Relaxed structures: I4/mmm Sr4P2O(110) on Fd-3m Si(111)

2 cells of Sr4P2O(110) on 8 of Si(111), with [1-10] along [1-21]; the film is strained by −1.9% and −3.7% in the plane and +2.0% along its normal. The learned potential PET-MAD placed the film on the substrate, for up to three pairs of terminations. DFT then relaxed up to 6 Å on each side of the interface, with the rest of the substrate held and the rest of the film rigid, and the same atoms of each slab alone.

The interface (8 H, 14 O, 28 P, 128 Si and 56 Sr atoms), relaxed in r2SCAN+rVV10:
234
Lattice="0 6.6516 0 -15.3612 0 0 0 0 64" pbc="T T F"
H -15.35 0.006 7.114
H -11.509 0.006 7.114
H -7.669 0.006 7.114
H -3.829 0.006 7.114
H -13.43 3.332 7.114
H -9.589 3.332 7.114
H -5.749 3.332 7.114
H -1.909 3.332 7.114
Si -15.352 0.004 8.608
Si -11.512 0.004 8.608
Si -7.672 0.004 8.608
Si -3.832 0.004 8.608
Si -13.432 3.33 8.608
Si -9.592 3.33 8.608
Si -5.752 3.33 8.608
Si -1.911 3.33 8.608
Si -13.433 1.111 9.364
Si -9.593 1.111 9.364
Si -5.753 1.111 9.364
Si -1.913 1.111 9.364
Si -15.354 4.437 9.364
Si -11.513 4.437 9.364
Si -7.673 4.437 9.364
Si -3.833 4.437 9.364
Si -13.432 1.112 11.713
Si -9.591 1.112 11.713
Si -5.751 1.112 11.713
Si -1.911 1.112 11.713
Si -15.352 4.438 11.713
Si -11.512 4.438 11.713
Si -7.671 4.438 11.713
Si -3.831 4.438 11.713
Si -15.352 2.22 12.493
Si -11.511 2.22 12.493
Si -7.671 2.22 12.493
Si -3.831 2.22 12.493
Si -13.431 5.546 12.493
Si -9.591 5.546 12.493
Si -5.751 5.546 12.493
Si -1.911 5.546 12.493
Si -11.521 2.217 14.839
Si -7.681 2.217 14.839
Si -3.84 2.217 14.839
Si 0 2.217 14.839
Si -13.441 5.543 14.839
Si -9.601 5.543 14.839
Si -5.76 5.543 14.839
Si -1.92 5.543 14.839
Si -11.521 0 15.623
Si -7.681 0 15.623
Si -3.84 0 15.623
Si 0 0 15.623
Si -13.441 3.326 15.623
Si -9.601 3.326 15.623
Si -5.76 3.326 15.623
Si -1.92 3.326 15.623
Si -11.521 0 17.975
Si -7.681 0 17.975
Si -3.84 0 17.975
Si 0 0 17.975
Si -13.441 3.326 17.975
Si -9.601 3.326 17.975
Si -5.76 3.326 17.975
Si -1.92 3.326 17.975
Si -13.441 1.109 18.759
Si -9.601 1.109 18.759
Si -5.76 1.109 18.759
Si -1.92 1.109 18.759
Si -11.521 4.434 18.759
Si -7.681 4.434 18.759
Si -3.84 4.434 18.759
Si 0 4.434 18.759
Si -13.441 1.109 21.111
Si -9.601 1.109 21.111
Si -5.76 1.109 21.111
Si -1.92 1.109 21.111
Si -11.521 4.434 21.111
Si -7.681 4.434 21.111
Si -3.84 4.434 21.111
Si 0 4.434 21.111
Si -11.521 2.217 21.895
Si -7.681 2.217 21.895
Si -3.84 2.217 21.895
Si 0 2.217 21.895
Si -13.441 5.543 21.895
Si -9.601 5.543 21.895
Si -5.76 5.543 21.895
Si -1.92 5.543 21.895
Si -11.521 2.217 24.246
Si -7.681 2.217 24.246
Si -3.84 2.217 24.246
Si 0 2.217 24.246
Si -13.441 5.543 24.246
Si -9.601 5.543 24.246
Si -5.76 5.543 24.246
Si -1.92 5.543 24.246
Si -11.521 0 25.03
Si -7.681 0 25.03
Si -3.84 0 25.03
Si 0 0 25.03
Si -13.441 3.326 25.03
Si -9.601 3.326 25.03
Si -5.76 3.326 25.03
Si -1.92 3.326 25.03
Si -13.464 3.303 27.377
Si -9.603 3.254 27.392
Si -5.794 3.317 27.392
Si -1.927 3.288 27.378
Si -15.358 6.615 27.378
Si -11.489 6.643 27.392
Si -7.683 6.578 27.393
Si -3.822 6.63 27.377
Si -13.438 1.076 28.128
Si -5.758 1.082 28.089
Si -11.529 4.408 28.087
Si -3.847 4.402 28.128
Si -1.909 1.078 28.177
Si -0.016 4.405 28.177
Si -9.552 1.044 28.252
Si -7.733 4.368 28.253
Si -5.793 1.056 30.43
Si -11.498 4.379 30.428
Si -1.839 1.034 30.55
Si -13.473 1.174 30.485
Si -3.816 4.501 30.485
Si -9.495 0.977 30.649
Si -0.092 4.359 30.551
Si -7.8 4.303 30.651
Si -3.81 2.232 30.864
Si -13.481 5.556 30.86
Si -11.452 2.149 31.114
Si -5.84 5.475 31.105
Si -0.015 2.185 31.494
Si -1.914 5.512 31.497
Si -7.55 2.086 31.6
Si -9.745 5.413 31.601
Sr -4.254 0.229 33.248
Sr -13.047 3.556 33.247
P -7.079 1.756 33.798
P -10.221 5.085 33.798
Sr -10.152 1.588 33.984
Sr -7.15 4.912 33.976
Sr -15.128 1.031 34.67
O -12.541 1.64 34.717
Sr -2.176 4.358 34.674
O -4.764 4.965 34.715
P -2.644 1.437 35.277
P -14.661 4.761 35.277
Sr -5.12 2.977 36.151
Sr -12.188 6.303 36.151
Sr -12.698 2.89 36.702
Sr -4.611 6.216 36.701
O -5.055 1.465 38.116
O -12.252 4.791 38.116
P -10.427 1.434 38.243
Sr -2.106 1.659 38.236
P -6.878 4.756 38.245
Sr -15.2 4.981 38.236
P -14.567 1.383 38.38
P -2.739 4.714 38.38
Sr -7.52 1.365 38.463
Sr -9.786 4.696 38.459
Sr -12.493 3.109 39.916
Sr -4.811 3.109 39.916
Sr -12.492 6.435 39.916
Sr -4.812 6.435 39.916
Sr -15.169 1.446 41.643
O -12.494 1.447 41.645
Sr -9.817 1.448 41.645
P -6.888 1.418 41.646
P -2.736 1.474 41.644
P -14.569 4.744 41.646
P -10.417 4.8 41.644
Sr -7.489 4.772 41.643
O -4.813 4.773 41.645
Sr -2.136 4.773 41.645
Sr -12.492 3.109 43.374
Sr -4.812 3.109 43.374
Sr -12.493 6.435 43.374
Sr -4.811 6.435 43.374
P -14.569 1.418 45.104
Sr -7.489 1.446 45.101
O -4.813 1.447 45.103
Sr -2.136 1.448 45.103
P -10.417 1.474 45.102
P -6.888 4.744 45.104
Sr -15.169 4.772 45.101
O -12.494 4.773 45.103
Sr -9.817 4.773 45.103
P -2.736 4.8 45.102
Sr -12.493 3.109 46.833
Sr -4.811 3.109 46.832
Sr -12.492 6.435 46.832
Sr -4.812 6.435 46.833
Sr -15.169 1.446 48.559
O -12.494 1.447 48.562
Sr -9.817 1.448 48.561
P -6.888 1.418 48.562
P -2.736 1.474 48.56
P -14.569 4.744 48.562
P -10.417 4.8 48.56
Sr -7.489 4.772 48.559
O -4.813 4.773 48.562
Sr -2.136 4.773 48.561
Sr -12.492 3.109 50.29
Sr -4.812 3.109 50.291
Sr -12.493 6.435 50.291
Sr -4.811 6.435 50.29
P -14.571 1.388 51.977
P -10.416 1.394 51.978
Sr -7.475 1.475 51.984
O -4.81 1.465 52.015
Sr -2.151 1.483 51.986
P -6.89 4.714 51.977
P -2.735 4.72 51.978
Sr -15.156 4.8 51.984
O -12.491 4.791 52.015
Sr -9.832 4.808 51.986
Sr -12.494 2.988 53.567
Sr -4.813 6.314 53.567
Sr -4.814 3.002 53.929
Sr -12.495 6.327 53.929
Sr -15.085 1.328 55.245
P -6.99 1.339 55.201
P -2.645 1.345 55.212
P -14.671 4.665 55.201
P -10.325 4.671 55.212
Sr -7.404 4.654 55.245
Sr -9.911 1.333 55.256
Sr -2.23 4.659 55.256
O -12.498 1.621 55.557
O -4.818 4.947 55.557
Sr -4.823 0.282 56.853
Sr -12.503 3.608 56.853

The strained slab of I4/mmm Sr4P2O(110) alone (14 O, 28 P and 56 Sr atoms), relaxed in r2SCAN+rVV10:
98
Lattice="0 6.6516 0 -15.3612 0 0 0 0 38.4" pbc="T T F"
Sr -4.82 0.122 7.448
Sr -12.502 3.447 7.447
O -12.501 1.472 8.734
O -4.819 4.798 8.734
Sr -15.101 1.186 9.082
Sr -9.897 1.204 9.084
P -6.98 1.161 9.091
P -2.658 1.169 9.086
P -14.661 4.493 9.089
P -10.339 4.488 9.087
Sr -7.421 4.53 9.087
Sr -2.217 4.511 9.079
Sr -4.824 2.846 10.36
Sr -12.495 6.172 10.36
Sr -12.504 2.833 10.735
Sr -4.811 6.159 10.735
P -14.565 1.225 12.315
P -10.431 1.23 12.313
Sr -7.481 1.327 12.326
O -4.817 1.311 12.279
Sr -2.154 1.338 12.325
O -12.497 4.636 12.279
P -6.884 4.553 12.314
P -2.75 4.554 12.314
Sr -15.162 4.659 12.326
Sr -9.835 4.657 12.325
Sr -12.497 2.949 14.014
Sr -4.816 2.949 14.014
Sr -12.496 6.275 14.014
Sr -4.816 6.275 14.014
Sr -15.174 1.286 15.74
O -12.498 1.288 15.743
Sr -9.821 1.288 15.743
P -6.892 1.258 15.743
P -2.741 1.314 15.742
P -14.573 4.584 15.743
P -10.421 4.64 15.742
Sr -7.493 4.612 15.74
O -4.818 4.613 15.743
Sr -2.141 4.614 15.743
Sr -12.496 2.949 17.472
Sr -4.816 2.949 17.472
Sr -12.497 6.275 17.472
Sr -4.816 6.275 17.472
P -14.573 1.258 19.201
P -10.421 1.314 19.2
Sr -7.493 1.286 19.198
O -4.818 1.288 19.201
Sr -2.141 1.288 19.201
Sr -15.174 4.612 19.198
O -12.498 4.613 19.201
Sr -9.821 4.614 19.201
P -6.892 4.584 19.201
P -2.741 4.64 19.2
Sr -12.497 2.949 20.93
Sr -4.816 2.949 20.93
Sr -12.496 6.275 20.93
Sr -4.816 6.275 20.93
Sr -15.174 1.286 22.656
O -12.498 1.288 22.659
Sr -9.821 1.288 22.659
P -6.892 1.258 22.659
P -2.741 1.314 22.658
P -14.573 4.584 22.659
P -10.421 4.64 22.658
Sr -7.493 4.612 22.656
O -4.818 4.613 22.659
Sr -2.141 4.614 22.659
Sr -12.496 2.949 24.388
Sr -4.816 2.949 24.388
Sr -12.497 6.275 24.388
Sr -4.816 6.275 24.388
P -14.575 1.228 26.074
P -10.42 1.234 26.076
Sr -7.48 1.315 26.082
O -4.815 1.306 26.113
Sr -2.156 1.323 26.083
Sr -15.16 4.641 26.082
O -12.495 4.631 26.113
Sr -9.836 4.649 26.083
P -6.895 4.554 26.074
P -2.74 4.56 26.076
Sr -12.498 2.829 27.665
Sr -4.817 6.154 27.665
Sr -4.819 2.842 28.027
Sr -12.499 6.168 28.027
Sr -15.089 1.168 29.342
P -6.995 1.179 29.299
P -2.649 1.186 29.31
P -14.675 4.505 29.299
P -10.33 4.511 29.31
Sr -7.408 4.494 29.342
Sr -9.915 1.173 29.354
Sr -2.234 4.499 29.354
O -12.502 1.461 29.654
O -4.822 4.787 29.654
Sr -4.827 0.122 30.95
Sr -12.508 3.448 30.95
